Relaxed structures from a DFT study of these cases:
- a 2-atom Ru cluster on bare IrO2(110)
- a single Ru adatom on bare IrO2(110)
- a 3-atom Ru cluster on bare IrO2(110)
- a 4-atom Ru cluster on bare IrO2(110)
- a 5-atom Ru cluster on bare IrO2(110)
- a 6-atom Ru cluster on bare IrO2(110)

They can include metastable forms and reference structures, such as a clean host or a free molecule. Learned potentials proposed many of the starting structures, and made any amorphous part.

A slab (Ir36O72Ru5, net moment 2.3 μB), relaxed in RPBE with the first 36 atoms held:
113
Lattice="11.395 0 0 -4.3741 10.5221 0 0 0 27.2" pbc="T T F"
O 0 0 2
O 8.767 1.754 2
O 6.139 3.507 2
O 3.51 5.261 2
O 0.882 7.015 2
O -1.746 8.768 2
O 2.398 0.748 3.21
Ir 4.383 0.877 3.21
Ir 10.081 0.877 3.21
O 6.369 1.006 3.21
O -0.23 2.501 3.21
Ir 1.755 2.63 3.21
Ir 7.453 2.63 3.21
O 3.741 2.76 3.21
O 8.536 4.255 3.21
Ir -0.873 4.384 3.21
Ir 4.824 4.384 3.21
O 1.112 4.514 3.21
O 5.908 6.008 3.21
Ir 2.196 6.138 3.21
Ir 7.894 6.138 3.21
O -1.516 6.267 3.21
O 3.28 7.762 3.21
Ir -0.432 7.892 3.21
Ir 5.266 7.892 3.21
O 7.251 8.021 3.21
O 0.652 9.516 3.21
Ir -3.06 9.645 3.21
Ir 2.638 9.645 3.21
O 4.623 9.775 3.21
O 0 0 4.419
O 8.767 1.754 4.419
O 6.139 3.507 4.419
O 3.51 5.261 4.419
O 0.882 7.015 4.419
O -1.746 8.768 4.419
O 4.516 1.035 5.175
O 1.893 2.831 5.18
O -0.742 4.588 5.18
O 7.989 6.321 5.175
O 5.384 8.092 5.187
O 2.777 9.832 5.187
Ir 0.03 0.048 6.439
Ir 5.742 0.038 6.434
O 2.018 0.181 6.357
Ir 3.107 1.795 6.414
Ir 8.799 1.799 6.439
O -0.607 1.937 6.365
Ir 0.472 3.553 6.428
Ir 6.171 3.555 6.429
O 8.16 3.686 6.357
Ir -2.164 5.311 6.414
Ir 3.541 5.309 6.434
O 5.525 5.443 6.36
Ir 0.914 7.061 6.434
Ir 6.598 7.07 6.434
O 2.902 7.195 6.367
Ir -1.715 8.817 6.429
O 0.277 8.944 6.36
O 6.813 1.668 6.511
O 4.188 3.42 6.492
O 1.556 5.178 6.483
O -1.078 6.934 6.492
O 7.691 8.685 6.511
Ir 3.983 8.816 6.451
O 5.066 10.439 6.522
O 4.336 0.781 7.673
O 1.794 2.614 7.668
O -0.903 4.414 7.668
O 7.824 6.057 7.673
O 5.222 7.834 7.723
O 2.601 9.583 7.724
O 6.201 3.599 8.441
O 3.61 5.385 8.45
O 0.958 7.154 8.45
O -1.685 8.862 8.441
O 0.052 0.055 8.454
O 8.797 1.822 8.454
O -0.162 2.603 9.427
O 1.175 4.608 9.38
Ir 4.48 0.965 9.63
Ir 7.938 6.261 9.63
Ir 10.153 0.985 9.692
Ir 1.817 2.736 9.704
O 3.833 2.832 9.742
Ir 7.509 2.761 9.737
Ir -0.799 4.482 9.704
Ir 4.904 4.458 9.735
Ir 2.256 6.228 9.684
O -1.485 6.38 9.742
Ir -0.394 7.993 9.736
Ir 5.318 8.005 9.717
Ir -2.961 9.748 9.737
Ir 2.722 9.737 9.717
O 2.506 0.839 9.802
O 6.453 1.099 9.798
O 8.579 4.39 9.802
O 5.96 6.116 9.846
O 7.304 8.134 9.798
O 0.731 9.605 9.846
O 3.34 7.852 9.928
O 4.695 9.883 9.892
O 6.193 3.594 10.947
O -1.687 8.852 10.947
O 0.191 0.288 11.03
O 8.96 2.041 11.03
O 3.444 5.162 11.025
O 0.816 6.915 11.025
Ru 2.127 3.979 12.05
Ru 0.229 5.246 12.05
Ru 0.808 1.949 12.054
Ru -1.139 3.249 12.054
Ru 0.456 3.529 13.928

A slab (Ir36O72Ru5, net moment 0.9 μB), relaxed in PBEsol with the first 36 atoms held:
113
Lattice="11.395 0 0 -4.3741 10.5221 0 0 0 27.2" pbc="T T F"
O 0 0 2
O 8.767 1.754 2
O 6.139 3.507 2
O 3.51 5.261 2
O 0.882 7.015 2
O -1.746 8.768 2
O 2.398 0.748 3.21
Ir 4.383 0.877 3.21
Ir 10.081 0.877 3.21
O 6.369 1.006 3.21
O -0.23 2.501 3.21
Ir 1.755 2.63 3.21
Ir 7.453 2.63 3.21
O 3.741 2.76 3.21
O 8.536 4.255 3.21
Ir -0.873 4.384 3.21
Ir 4.824 4.384 3.21
O 1.112 4.514 3.21
O 5.908 6.008 3.21
Ir 2.196 6.138 3.21
Ir 7.894 6.138 3.21
O -1.516 6.267 3.21
O 3.28 7.762 3.21
Ir -0.432 7.892 3.21
Ir 5.266 7.892 3.21
O 7.251 8.021 3.21
O 0.652 9.516 3.21
Ir -3.06 9.645 3.21
Ir 2.638 9.645 3.21
O 4.623 9.775 3.21
O 0 0 4.419
O 8.767 1.754 4.419
O 6.139 3.507 4.419
O 3.51 5.261 4.419
O 0.882 7.015 4.419
O -1.746 8.768 4.419
O 4.53 1.05 5.133
O 1.903 2.84 5.133
O -0.737 4.6 5.133
O 7.997 6.34 5.133
O 5.397 8.112 5.144
O 2.79 9.851 5.144
Ir 5.75 0.05 6.35
O 2.023 0.189 6.287
Ir 3.119 1.804 6.325
O -0.601 1.946 6.289
Ir 0.481 3.567 6.335
O 8.165 3.694 6.287
Ir -2.16 5.326 6.325
O 5.529 5.45 6.289
Ir 6.605 7.082 6.35
O 2.907 7.203 6.293
O 0.282 8.952 6.289
Ir 0.037 0.06 6.375
O 6.824 1.682 6.446
Ir 8.808 1.811 6.375
O 4.199 3.434 6.424
Ir 6.179 3.566 6.364
O 1.566 5.194 6.405
Ir 3.548 5.32 6.369
O -1.069 6.949 6.424
Ir 0.922 7.072 6.369
O 7.7 8.7 6.446
Ir -1.708 8.828 6.364
Ir 3.991 8.828 6.364
O 5.076 10.454 6.456
O 4.336 0.782 7.544
O 1.803 2.628 7.529
O -0.894 4.427 7.529
O 7.824 6.058 7.544
O 5.223 7.836 7.591
O 2.602 9.585 7.591
O 0.067 0.081 8.34
O 8.815 1.847 8.34
O 6.218 3.624 8.322
O 3.622 5.405 8.332
O 0.973 7.174 8.332
O -1.669 8.887 8.322
O -0.142 2.633 9.216
O 1.19 4.63 9.175
Ir 4.498 0.993 9.464
Ir 10.173 1.016 9.532
Ir 1.835 2.763 9.501
Ir -0.782 4.509 9.501
Ir 2.27 6.248 9.52
Ir 7.957 6.288 9.464
Ir 5.335 8.031 9.534
Ir 2.739 9.763 9.534
O 2.524 0.869 9.622
O 6.468 1.12 9.619
Ir 7.528 2.788 9.567
O 3.851 2.854 9.563
O 8.6 4.418 9.622
Ir 4.922 4.485 9.564
O -1.471 6.406 9.563
Ir -0.376 8.02 9.564
O 7.318 8.157 9.619
Ir -2.944 9.775 9.567
O 5.98 6.145 9.659
O 3.36 7.881 9.738
O 0.75 9.634 9.659
O 4.709 9.903 9.711
O 6.211 3.619 10.736
O -1.67 8.879 10.736
O 0.229 0.332 10.812
O 8.985 2.093 10.813
O 3.452 5.164 10.803
O 0.815 6.924 10.803
Ru 0.813 2.003 11.781
Ru -1.092 3.274 11.782
Ru 2.121 4.013 11.781
Ru 0.262 5.254 11.781
Ru 0.478 3.563 13.627

A slab (Ir36O72Ru6, net moment 6.2 μB), relaxed in r2SCAN+rVV10 with the first 36 atoms held:
114
Lattice="11.395 0 0 -4.3741 10.5221 0 0 0 27.2" pbc="T T F"
O 0 0 2
O 8.767 1.754 2
O 6.139 3.507 2
O 3.51 5.261 2
O 0.882 7.015 2
O -1.746 8.768 2
O 2.398 0.748 3.21
Ir 4.383 0.877 3.21
Ir 10.081 0.877 3.21
O 6.369 1.006 3.21
O -0.23 2.501 3.21
Ir 1.755 2.63 3.21
Ir 7.453 2.63 3.21
O 3.741 2.76 3.21
O 8.536 4.255 3.21
Ir -0.873 4.384 3.21
Ir 4.824 4.384 3.21
O 1.112 4.514 3.21
O 5.908 6.008 3.21
Ir 2.196 6.138 3.21
Ir 7.894 6.138 3.21
O -1.516 6.267 3.21
O 3.28 7.762 3.21
Ir -0.432 7.892 3.21
Ir 5.266 7.892 3.21
O 7.251 8.021 3.21
O 0.652 9.516 3.21
Ir -3.06 9.645 3.21
Ir 2.638 9.645 3.21
O 4.623 9.775 3.21
O 0 0 4.419
O 8.767 1.754 4.419
O 6.139 3.507 4.419
O 3.51 5.261 4.419
O 0.882 7.015 4.419
O -1.746 8.768 4.419
O 4.383 0.876 5.128
O 1.735 2.644 5.127
O -0.891 4.394 5.128
O 7.892 6.136 5.131
O 5.281 7.878 5.128
O 2.657 9.63 5.127
Ir 3.056 1.762 6.336
Ir 0.431 3.513 6.344
Ir 3.961 8.762 6.344
Ir 1.336 10.513 6.336
Ir 11.391 0.003 6.37
O 1.981 0.131 6.354
O 6.785 1.622 6.353
Ir 8.77 1.75 6.37
O -0.646 1.886 6.364
O 4.15 3.381 6.353
Ir 6.14 3.51 6.355
O 8.126 3.636 6.366
O 1.52 5.133 6.363
Ir 3.506 5.263 6.369
Ir 9.202 5.264 6.355
O 5.494 5.391 6.366
O -1.102 6.884 6.365
Ir 0.886 7.012 6.369
Ir 6.585 7.011 6.355
O 2.872 7.142 6.364
O 7.661 8.639 6.365
Ir -1.748 8.765 6.355
O 0.242 8.894 6.354
O 5.038 10.389 6.363
O 4.383 0.877 7.516
O 1.719 2.654 7.566
O -0.881 4.39 7.578
O 7.894 6.139 7.591
O 5.275 7.887 7.578
O 2.674 9.622 7.566
O 11.362 0.003 8.336
O 8.799 1.749 8.336
O 6.192 3.588 8.296
O 3.495 5.289 8.335
O 0.897 6.985 8.335
O -1.801 8.687 8.296
O 2.388 0.745 9.347
O 6.377 1.007 9.347
O 3.738 2.768 9.346
O 0.654 9.506 9.344
Ir 4.383 0.876 9.462
Ir 7.465 2.643 9.513
Ir -0.882 4.389 9.508
Ir 4.832 4.4 9.513
Ir 7.893 6.137 9.533
Ir -0.44 7.874 9.513
Ir 5.274 7.885 9.508
Ir -3.073 9.631 9.513
Ir 10.08 0.876 9.602
Ir 1.744 2.637 9.567
Ir 2.196 6.137 9.601
Ir 2.648 9.637 9.567
O -0.257 2.523 9.672
O 8.539 4.261 9.673
O 1.081 4.528 9.671
O 5.913 6.014 9.673
O -1.521 6.261 9.673
O 3.31 7.746 9.671
O 7.247 8.013 9.673
O 4.648 9.751 9.672
O 0.151 0.145 10.831
O 8.615 1.607 10.831
O 6.061 3.391 10.751
O 3.433 5.066 10.83
O 0.958 7.208 10.83
O -1.669 8.883 10.751
Ru 7.05 0.596 11.745
Ru 1.716 1.156 11.745
Ru 5.079 1.923 11.726
Ru 3.096 3.234 11.745
Ru 1.296 9.04 11.745
Ru -0.686 10.35 11.726

A slab (Ir36O72Ru6, net moment 0.1 μB), relaxed in r2SCAN+rVV10 with the first 36 atoms held:
114
Lattice="11.395 0 0 -4.3741 10.5221 0 0 0 27.2" pbc="T T F"
O 0 0 2
O 8.767 1.754 2
O 6.139 3.507 2
O 3.51 5.261 2
O 0.882 7.015 2
O -1.746 8.768 2
O 2.398 0.748 3.21
Ir 4.383 0.877 3.21
Ir 10.081 0.877 3.21
O 6.369 1.006 3.21
O -0.23 2.501 3.21
Ir 1.755 2.63 3.21
Ir 7.453 2.63 3.21
O 3.741 2.76 3.21
O 8.536 4.255 3.21
Ir -0.873 4.384 3.21
Ir 4.824 4.384 3.21
O 1.112 4.514 3.21
O 5.908 6.008 3.21
Ir 2.196 6.138 3.21
Ir 7.894 6.138 3.21
O -1.516 6.267 3.21
O 3.28 7.762 3.21
Ir -0.432 7.892 3.21
Ir 5.266 7.892 3.21
O 7.251 8.021 3.21
O 0.652 9.516 3.21
Ir -3.06 9.645 3.21
Ir 2.638 9.645 3.21
O 4.623 9.775 3.21
O 0 0 4.419
O 8.767 1.754 4.419
O 6.139 3.507 4.419
O 3.51 5.261 4.419
O 0.882 7.015 4.419
O -1.746 8.768 4.419
O 4.425 0.939 5.122
O 1.783 2.726 5.123
O -0.836 4.484 5.129
O 7.984 6.272 5.131
O 5.337 7.956 5.129
O 2.72 9.717 5.123
Ir 5.731 0.019 6.327
O 1.998 0.158 6.332
Ir 3.071 1.79 6.326
O -0.63 1.91 6.337
Ir 0.441 3.537 6.342
O 8.141 3.663 6.33
O 5.516 5.417 6.318
O 2.887 7.173 6.32
Ir 3.984 8.788 6.341
O 0.263 8.922 6.316
Ir 0.014 0.028 6.382
O 6.803 1.651 6.376
Ir 8.787 1.776 6.379
O 4.165 3.409 6.359
Ir 6.158 3.535 6.353
O 1.535 5.157 6.384
Ir -2.178 5.291 6.358
Ir 3.525 5.29 6.357
O -1.087 6.91 6.399
Ir 0.9 7.038 6.36
Ir 6.606 7.036 6.358
O 7.679 8.665 6.412
Ir -1.732 8.792 6.36
O 5.06 10.413 6.399
O 4.391 0.892 7.498
O 1.702 2.632 7.553
O -0.926 4.329 7.583
O 7.862 6.089 7.599
O 5.243 7.831 7.582
O 2.71 9.671 7.553
O 6.233 3.637 8.298
O 3.547 5.357 8.308
O 0.915 7.029 8.311
O -1.767 8.749 8.306
O 0.002 0.049 8.366
O 8.835 1.81 8.364
O 3.781 2.831 9.206
O 0.687 9.559 9.22
O 2.429 0.813 9.428
Ir 4.42 0.933 9.432
O 6.414 1.058 9.389
Ir 1.799 2.714 9.546
Ir 7.494 2.706 9.541
Ir -0.847 4.448 9.513
Ir 4.863 4.455 9.497
Ir 7.933 6.199 9.544
Ir -0.394 7.939 9.502
Ir 5.317 7.949 9.513
Ir -3.025 9.688 9.547
Ir 2.667 9.677 9.546
Ir 10.118 0.934 9.646
O 1.119 4.594 9.612
Ir 2.234 6.194 9.557
O 3.345 7.798 9.639
O -0.214 2.586 9.712
O 8.572 4.32 9.71
O 5.951 6.072 9.691
O -1.484 6.32 9.674
O 7.29 8.071 9.689
O 4.686 9.803 9.696
O 6.03 3.41 10.773
O 3.473 5.173 10.808
O 0.996 7.215 10.812
O -1.559 8.986 10.787
O 0.227 0.212 10.871
O 8.605 1.653 10.868
Ru 6.921 0.749 11.694
Ru 1.917 1.127 11.703
Ru 4.811 2.089 11.685
Ru -0.312 10.283 11.698
Ru 2.916 3.471 11.771
Ru 1.595 8.895 11.777

A slab (Ir36O72Ru6, net moment 0.3 μB), relaxed in r2SCAN+rVV10 with the first 36 atoms held:
114
Lattice="11.395 0 0 -4.3741 10.5221 0 0 0 27.2" pbc="T T F"
O 0 0 2
O 8.767 1.754 2
O 6.139 3.507 2
O 3.51 5.261 2
O 0.882 7.015 2
O -1.746 8.768 2
O 2.398 0.748 3.21
Ir 4.383 0.877 3.21
Ir 10.081 0.877 3.21
O 6.369 1.006 3.21
O -0.23 2.501 3.21
Ir 1.755 2.63 3.21
Ir 7.453 2.63 3.21
O 3.741 2.76 3.21
O 8.536 4.255 3.21
Ir -0.873 4.384 3.21
Ir 4.824 4.384 3.21
O 1.112 4.514 3.21
O 5.908 6.008 3.21
Ir 2.196 6.138 3.21
Ir 7.894 6.138 3.21
O -1.516 6.267 3.21
O 3.28 7.762 3.21
Ir -0.432 7.892 3.21
Ir 5.266 7.892 3.21
O 7.251 8.021 3.21
O 0.652 9.516 3.21
Ir -3.06 9.645 3.21
Ir 2.638 9.645 3.21
O 4.623 9.775 3.21
O 0 0 4.419
O 8.767 1.754 4.419
O 6.139 3.507 4.419
O 3.51 5.261 4.419
O 0.882 7.015 4.419
O -1.746 8.768 4.419
O 4.246 0.695 5.132
O 1.64 2.434 5.132
O -0.946 4.223 5.122
O 7.8 5.981 5.118
O 5.156 7.744 5.118
O 2.517 9.516 5.122
O 6.744 1.577 6.295
O 4.118 3.325 6.299
Ir 0.421 3.449 6.349
O 1.495 5.078 6.295
Ir 9.183 5.204 6.323
O -1.14 6.834 6.296
Ir 6.544 6.961 6.331
O 7.626 8.583 6.298
Ir 3.908 8.723 6.323
O 5.002 10.339 6.296
Ir 1.278 10.481 6.349
O 1.951 0.077 6.447
Ir 3.035 1.702 6.365
Ir 8.733 1.7 6.362
O -0.673 1.831 6.433
Ir 6.103 3.455 6.365
O 8.096 3.581 6.409
Ir 3.476 5.208 6.365
O 5.46 5.336 6.387
Ir 0.846 6.963 6.362
O 2.827 7.097 6.409
Ir -1.781 8.718 6.372
O 0.204 8.85 6.433
Ir 6.988 10.47 6.372
O 7.902 6.088 7.526
O 5.217 7.881 7.525
O 4.428 0.947 7.596
O 1.803 2.698 7.596
O -0.811 4.463 7.551
O 2.687 9.733 7.551
O 8.694 1.641 8.317
O 6.055 3.356 8.325
O 3.402 5.125 8.325
O 0.807 6.904 8.317
O -1.789 8.679 8.333
O 6.955 10.448 8.333
O 5.833 5.895 9.197
O 7.171 7.9 9.235
Ir 4.288 0.765 9.524
Ir 1.688 2.499 9.524
O 8.488 4.123 9.547
Ir -0.935 4.243 9.458
Ir 4.753 4.278 9.511
Ir 7.812 6.021 9.495
O 3.177 7.667 9.547
Ir 5.19 7.771 9.495
Ir -3.146 9.517 9.52
Ir 2.531 9.534 9.459
Ir 9.969 0.754 9.564
O 6.281 0.897 9.637
O -0.297 2.369 9.594
Ir 7.402 2.508 9.56
O 1.045 4.391 9.637
Ir 2.102 6.044 9.559
O -1.577 6.12 9.606
Ir -0.502 7.741 9.564
O 0.556 9.403 9.594
O 4.51 9.662 9.607
O 2.316 0.625 9.684
O 3.667 2.649 9.711
O 8.698 1.653 10.74
O 0.815 6.912 10.74
O 6.191 3.575 10.816
O 3.553 5.335 10.815
O -1.947 8.46 10.823
O 6.814 10.22 10.824
Ru 6.75 5.263 11.783
Ru 4.89 6.506 11.783
Ru 8.107 7.284 11.792
Ru 6.246 8.529 11.788
Ru 7.432 6.267 13.816
Ru 5.561 7.525 13.814

A slab (Ir36O72Ru6), relaxed in RPBE with the first 36 atoms held:
114
Lattice="11.395 0 0 -4.3741 10.5221 0 0 0 27.2" pbc="T T F"
O 0 0 2
O 8.767 1.754 2
O 6.139 3.507 2
O 3.51 5.261 2
O 0.882 7.015 2
O -1.746 8.768 2
O 2.398 0.748 3.21
Ir 4.383 0.877 3.21
Ir 10.081 0.877 3.21
O 6.369 1.006 3.21
O -0.23 2.501 3.21
Ir 1.755 2.63 3.21
Ir 7.453 2.63 3.21
O 3.741 2.76 3.21
O 8.536 4.255 3.21
Ir -0.873 4.384 3.21
Ir 4.824 4.384 3.21
O 1.112 4.514 3.21
O 5.908 6.008 3.21
Ir 2.196 6.138 3.21
Ir 7.894 6.138 3.21
O -1.516 6.267 3.21
O 3.28 7.762 3.21
Ir -0.432 7.892 3.21
Ir 5.266 7.892 3.21
O 7.251 8.021 3.21
O 0.652 9.516 3.21
Ir -3.06 9.645 3.21
Ir 2.638 9.645 3.21
O 4.623 9.775 3.21
O 0 0 4.419
O 8.767 1.754 4.419
O 6.139 3.507 4.419
O 3.51 5.261 4.419
O 0.882 7.015 4.419
O -1.746 8.768 4.419
O 4.498 1.048 5.181
O 1.849 2.817 5.184
O -0.79 4.54 5.183
O 8.005 6.304 5.185
O 5.378 8.028 5.184
O 2.773 9.803 5.184
Ir 0.021 0.042 6.438
Ir 5.742 0.027 6.421
O 2.009 0.177 6.371
Ir 3.078 1.805 6.421
Ir 8.8 1.789 6.438
O -0.614 1.929 6.377
Ir 6.166 3.549 6.415
Ir 0.454 3.553 6.437
O 8.155 3.679 6.375
Ir -2.168 5.305 6.444
Ir 3.53 5.305 6.438
O 5.523 5.435 6.374
Ir 6.613 7.05 6.444
Ir 0.913 7.05 6.438
O 2.899 7.188 6.377
Ir -1.722 8.805 6.418
Ir 3.989 8.798 6.437
O 0.275 8.938 6.371
O 6.815 1.661 6.464
O 4.174 3.424 6.464
O 1.543 5.171 6.486
O -1.076 6.921 6.494
O 7.686 8.678 6.495
O 5.065 10.425 6.486
O 4.384 0.878 7.622
O 1.712 2.664 7.701
O -0.925 4.335 7.714
O 7.861 6.088 7.718
O 5.24 7.824 7.714
O 2.685 9.617 7.701
O 6.252 3.678 8.402
O -1.759 8.749 8.406
O 0.001 0.074 8.464
O 8.869 1.827 8.464
O 3.538 5.384 8.464
O 0.95 7.044 8.464
O 6.424 1.094 9.38
O 3.801 2.844 9.38
O 2.442 0.806 9.456
O 0.689 9.579 9.456
Ir 4.433 0.951 9.59
Ir 7.515 2.713 9.671
Ir -0.817 4.456 9.703
Ir 4.877 4.474 9.67
Ir 7.945 6.214 9.721
Ir -0.387 7.95 9.673
Ir 5.31 7.971 9.703
Ir -3.024 9.709 9.673
Ir 10.131 0.952 9.796
Ir 1.829 2.692 9.79
Ir 2.246 6.213 9.797
Ir 2.666 9.738 9.79
O -0.19 2.594 9.935
O 8.596 4.333 9.896
O 1.143 4.593 9.887
O 5.957 6.094 9.895
O -1.467 6.332 9.851
O 3.35 7.835 9.936
O 7.292 8.091 9.851
O 4.684 9.833 9.887
O 6.118 3.476 10.915
O -1.626 8.948 10.924
O 0.223 0.205 11.057
O 8.636 1.686 11.055
O 3.498 5.114 11.056
O 0.986 7.299 11.057
Ru 5.138 2.007 11.902
Ru -0.652 10.409 11.939
Ru 7.066 0.696 12.033
Ru 3.189 3.283 12.032
Ru 1.788 1.201 12.053
Ru 1.303 9.129 12.052

A slab (Ir36O72Ru6, net moment 0.3 μB), relaxed in PBEsol with the first 36 atoms held:
114
Lattice="11.395 0 0 -4.3741 10.5221 0 0 0 27.2" pbc="T T F"
O 0 0 2
O 8.767 1.754 2
O 6.139 3.507 2
O 3.51 5.261 2
O 0.882 7.015 2
O -1.746 8.768 2
O 2.398 0.748 3.21
Ir 4.383 0.877 3.21
Ir 10.081 0.877 3.21
O 6.369 1.006 3.21
O -0.23 2.501 3.21
Ir 1.755 2.63 3.21
Ir 7.453 2.63 3.21
O 3.741 2.76 3.21
O 8.536 4.255 3.21
Ir -0.873 4.384 3.21
Ir 4.824 4.384 3.21
O 1.112 4.514 3.21
O 5.908 6.008 3.21
Ir 2.196 6.138 3.21
Ir 7.894 6.138 3.21
O -1.516 6.267 3.21
O 3.28 7.762 3.21
Ir -0.432 7.892 3.21
Ir 5.266 7.892 3.21
O 7.251 8.021 3.21
O 0.652 9.516 3.21
Ir -3.06 9.645 3.21
Ir 2.638 9.645 3.21
O 4.623 9.775 3.21
O 0 0 4.419
O 8.767 1.754 4.419
O 6.139 3.507 4.419
O 3.51 5.261 4.419
O 0.882 7.015 4.419
O -1.746 8.768 4.419
O 4.475 1.009 5.13
O 1.815 2.772 5.136
O -0.826 4.502 5.139
O 7.993 6.287 5.143
O 5.361 7.99 5.139
O 2.76 9.771 5.134
Ir 5.74 0.021 6.323
O 2.005 0.164 6.313
Ir 3.078 1.798 6.326
O -0.625 1.915 6.337
Ir 0.442 3.546 6.343
O 8.144 3.667 6.335
O 5.516 5.425 6.322
O 2.89 7.179 6.324
Ir 3.992 8.792 6.344
O 0.267 8.927 6.31
Ir 0.018 0.035 6.385
O 6.812 1.659 6.394
Ir 8.794 1.779 6.385
O 4.171 3.421 6.363
Ir 6.161 3.542 6.357
O 1.536 5.166 6.39
Ir -2.177 5.298 6.361
Ir 3.523 5.297 6.364
O -1.082 6.915 6.405
Ir 0.904 7.043 6.368
Ir 6.609 7.041 6.36
O 7.683 8.674 6.414
Ir -1.728 8.796 6.359
O 5.068 10.42 6.406
O 4.43 0.919 7.482
O 1.708 2.661 7.552
O -0.924 4.34 7.579
O 7.874 6.111 7.597
O 5.251 7.834 7.58
O 2.722 9.678 7.556
O 6.234 3.643 8.304
O 3.516 5.337 8.327
O 0.92 7.011 8.334
O -1.787 8.712 8.309
O 11.375 0.038 8.375
O 8.818 1.776 8.377
O 2.428 0.779 9.131
O 3.772 2.814 9.152
O 0.668 9.543 9.156
Ir 4.39 0.913 9.411
Ir -0.843 4.42 9.522
Ir 4.845 4.436 9.504
Ir -0.401 7.926 9.515
Ir 5.311 7.925 9.526
Ir -3.027 9.689 9.545
O 6.401 1.029 9.615
Ir 1.813 2.654 9.555
Ir 7.497 2.706 9.552
Ir 2.221 6.164 9.597
Ir 7.929 6.186 9.559
Ir 2.649 9.629 9.554
Ir 10.098 0.91 9.664
O -0.215 2.558 9.728
O 8.576 4.315 9.706
O 1.109 4.554 9.689
O 5.946 6.055 9.714
O -1.487 6.296 9.716
O 3.342 7.765 9.654
O 7.278 8.059 9.748
O 4.664 9.768 9.734
O -1.59 8.962 10.745
O 6.047 3.437 10.754
O 3.419 5.052 10.821
O 1.008 7.272 10.828
O 0.251 0.237 10.878
O 8.572 1.625 10.885
Ru 6.826 0.742 11.603
Ru 4.819 2.117 11.634
Ru 1.866 1.148 11.719
Ru 1.416 9.03 11.744
Ru -0.511 10.373 11.66
Ru 2.865 3.336 11.786

A slab (Ir36O72Ru6), relaxed in RPBE with the first 36 atoms held:
114
Lattice="11.395 0 0 -4.3741 10.5221 0 0 0 27.2" pbc="T T F"
O 0 0 2
O 8.767 1.754 2
O 6.139 3.507 2
O 3.51 5.261 2
O 0.882 7.015 2
O -1.746 8.768 2
O 2.398 0.748 3.21
Ir 4.383 0.877 3.21
Ir 10.081 0.877 3.21
O 6.369 1.006 3.21
O -0.23 2.501 3.21
Ir 1.755 2.63 3.21
Ir 7.453 2.63 3.21
O 3.741 2.76 3.21
O 8.536 4.255 3.21
Ir -0.873 4.384 3.21
Ir 4.824 4.384 3.21
O 1.112 4.514 3.21
O 5.908 6.008 3.21
Ir 2.196 6.138 3.21
Ir 7.894 6.138 3.21
O -1.516 6.267 3.21
O 3.28 7.762 3.21
Ir -0.432 7.892 3.21
Ir 5.266 7.892 3.21
O 7.251 8.021 3.21
O 0.652 9.516 3.21
Ir -3.06 9.645 3.21
Ir 2.638 9.645 3.21
O 4.623 9.775 3.21
O 0 0 4.419
O 8.767 1.754 4.419
O 6.139 3.507 4.419
O 3.51 5.261 4.419
O 0.882 7.015 4.419
O -1.746 8.768 4.419
O 4.248 0.695 5.188
O 1.64 2.436 5.188
O -0.963 4.206 5.175
O 7.777 5.951 5.175
O 5.138 7.711 5.175
O 2.508 9.494 5.175
O 6.747 1.581 6.366
Ir 8.738 1.709 6.43
O 4.122 3.33 6.371
Ir 0.426 3.456 6.436
Ir 6.109 3.464 6.434
O 1.498 5.083 6.366
Ir 3.482 5.217 6.434
Ir 9.186 5.213 6.412
O -1.137 6.84 6.364
Ir 0.852 6.971 6.43
Ir 6.551 6.971 6.423
O 7.63 8.589 6.369
Ir -1.776 8.727 6.441
Ir 3.916 8.73 6.412
O 5.006 10.344 6.364
Ir 1.282 10.488 6.436
Ir 6.994 10.478 6.441
O 1.957 0.087 6.52
Ir 3.041 1.711 6.452
O -0.667 1.841 6.508
O 8.101 3.591 6.487
O 5.467 5.347 6.473
O 2.835 7.105 6.487
O 0.21 8.859 6.508
O 4.422 0.942 7.725
O 1.801 2.692 7.725
O -0.808 4.462 7.674
O 7.914 6.105 7.661
O 5.227 7.898 7.661
O 2.685 9.735 7.674
O 8.713 1.67 8.445
O 0.826 6.933 8.445
O 6.067 3.377 8.453
O 3.417 5.145 8.453
O -1.77 8.712 8.458
O 6.978 10.479 8.458
O 5.852 5.924 9.391
O 7.191 7.931 9.428
Ir -0.91 4.273 9.636
Ir 2.549 9.568 9.636
Ir 4.307 0.796 9.717
Ir 9.991 0.787 9.742
Ir 1.71 2.529 9.716
Ir 7.422 2.537 9.738
O 8.511 4.154 9.75
Ir 4.773 4.307 9.689
Ir 2.122 6.074 9.738
Ir 7.834 6.05 9.694
O 3.197 7.7 9.75
Ir -0.481 7.774 9.742
Ir 5.208 7.803 9.694
Ir -3.125 9.548 9.695
O -0.276 2.4 9.806
O 1.066 4.417 9.85
O -1.554 6.147 9.805
O 0.576 9.435 9.806
O 4.526 9.693 9.806
O 2.334 0.652 9.893
O 6.298 0.927 9.85
O 3.688 2.681 9.924
O 8.716 1.681 10.951
O 6.202 3.592 11.032
O 3.565 5.352 11.032
O 0.834 6.939 10.951
O -1.915 8.507 11.04
O 6.845 10.267 11.04
Ru 6.784 5.278 12.041
Ru 4.896 6.541 12.042
Ru 8.146 7.313 12.051
Ru 6.256 8.577 12.051
Ru 7.474 6.292 14.096
Ru 5.571 7.565 14.097
